Relaxed structures: GaAs/In0.25Al0.25Ga0.5As0.3125P0.6875 on In0.25Al0.25Ga0.5As0.3125P0.6875(001)

Each layer is strained to the substrate's lattice, and an alloy is one quasirandom cell.

Bulk GaAs, strained in its (001) plane (GaAs), relaxed in r2SCAN+rVV10:
{"group": "I-4m2", "cell": {"a": 3.974, "c": 5.676}, "sites": [["As", "2d", 0, 0.5, 0.75], ["Ga", "2a", 0, 0, 0]]}

Bulk In0.25Al0.25Ga0.5As0.3125P0.6875, strained in its (001) plane (4 Al, 5 As, 8 Ga, 4 In and 11 P atoms), relaxed in r2SCAN+rVV10:
32
Lattice="7.9479 0 0 0 7.9479 0 0 0 11.2254" pbc="T T T"
Ga 3.977 0.006 0.718
Ga 0.024 4.005 0.73
In 3.952 3.956 0.674
Ga 7.943 7.916 0.761
P 1.994 7.931 2.049
P 5.951 7.94 2.069
P 1.906 3.999 2.17
As 6.042 3.991 2.205
Ga 1.969 1.943 3.396
Ga 5.97 1.901 3.44
Ga 1.975 6.021 3.48
Al 5.965 6.059 3.53
As 0 1.878 4.827
As 3.967 1.883 4.804
P 0.01 6.083 4.848
P 3.958 6.074 4.824
In 0.017 4.004 6.293
In 3.959 4.009 6.278
Ga 0.003 7.925 6.323
Al 3.98 7.915 6.315
P 1.985 0.068 7.62
P 5.973 7.924 7.697
P 1.996 3.886 7.824
As 5.954 3.993 7.919
Ga 2.01 1.916 9.105
Al 5.934 1.887 9.141
In 1.969 6.014 9.161
Al 5.983 6.057 9.204
P 3.961 1.855 10.464
P 4.061 6.082 10.549
As 0.011 1.958 10.551
P 7.869 5.984 10.637

A superlattice of the two layers (5 Al, 32 As, 38 Ga, 5 In and 16 P atoms), relaxed in r2SCAN:
96
Lattice="7.9479 0 0 0 7.9479 0 0 0 33.8682" pbc="T T T"
Ga 0.001 4.028 0.664
Ga 3.967 4.024 0.663
Ga 0.014 7.894 0.71
Ga 3.952 7.901 0.675
As 1.985 3.994 2.096
As 5.958 3.994 2.086
As 1.992 7.931 2.127
As 5.95 7.932 2.095
Ga 1.987 1.995 3.513
Ga 5.958 1.99 3.499
Ga 1.989 5.956 3.547
Ga 5.957 5.962 3.532
As 3.976 1.99 4.935
As 7.943 1.989 4.934
As 3.976 5.958 4.959
As 7.943 5.96 4.955
Ga 3.975 0.005 6.366
Ga 7.946 0.005 6.368
Ga 3.976 3.969 6.369
Ga 7.945 3.97 6.37
As 1.988 0.003 7.793
As 5.959 0.004 7.794
As 1.99 3.972 7.79
As 5.958 3.972 7.792
Ga 1.991 1.99 9.218
Ga 5.958 1.991 9.217
Ga 1.991 5.96 9.216
Ga 5.958 5.959 9.215
As 0 1.997 10.63
As 3.977 1.99 10.647
As 0 5.953 10.631
As 3.977 5.96 10.649
Ga 7.946 0.003 12.03
Ga 3.982 0.004 12.072
Ga 0.002 3.973 12.069
Ga 3.977 3.973 12.079
As 1.966 0.007 13.457
As 5.989 0.007 13.48
As 1.985 3.971 13.501
As 5.968 3.972 13.505
Ga 1.969 1.967 14.912
Ga 5.989 1.98 14.93
Ga 1.97 5.985 14.89
Ga 5.988 5.973 14.91
As 3.971 1.902 16.296
As 3.969 6.048 16.266
As 0.015 1.995 16.39
As 0.016 5.958 16.36
Ga 0.051 3.991 17.825
In 3.935 3.989 17.814
Ga 0.004 7.937 17.797
Ga 3.971 7.933 17.79
P 1.986 7.933 19.128
P 5.961 7.917 19.123
P 1.897 3.997 19.3
As 6.058 4.004 19.291
Ga 1.968 1.933 20.501
Ga 5.971 1.89 20.502
Ga 1.963 6.029 20.582
Al 5.976 6.062 20.623
As 3.978 1.877 21.892
As 7.936 1.87 21.919
P 3.961 6.078 21.911
P 0.006 6.086 21.957
In 0.009 3.998 23.394
In 3.966 4.008 23.37
Al 3.983 7.913 23.408
Ga 7.946 7.926 23.429
P 1.988 0.067 24.714
P 5.968 7.923 24.798
P 1.998 3.885 24.921
As 5.95 3.995 25.03
Ga 2.01 1.911 26.205
Al 5.931 1.88 26.247
In 1.968 6.016 26.264
Al 5.978 6.066 26.313
P 3.959 1.841 27.57
As 0.01 1.945 27.653
P 7.866 5.998 27.745
P 4.059 6.097 27.661
Ga 0.019 4.003 29.037
In 3.955 3.952 28.98
Ga 3.973 0.009 29.082
Ga 7.943 7.919 29.121
P 1.991 7.933 30.428
P 5.95 7.946 30.447
P 1.904 3.995 30.457
As 6.04 3.978 30.508
Ga 1.961 1.982 31.734
Ga 5.973 1.927 31.807
Ga 1.976 5.973 31.81
Al 5.962 6.021 31.855
As 0.013 1.964 33.202
As 3.95 1.985 33.163
P 0.006 5.986 33.176
P 3.958 5.968 33.158
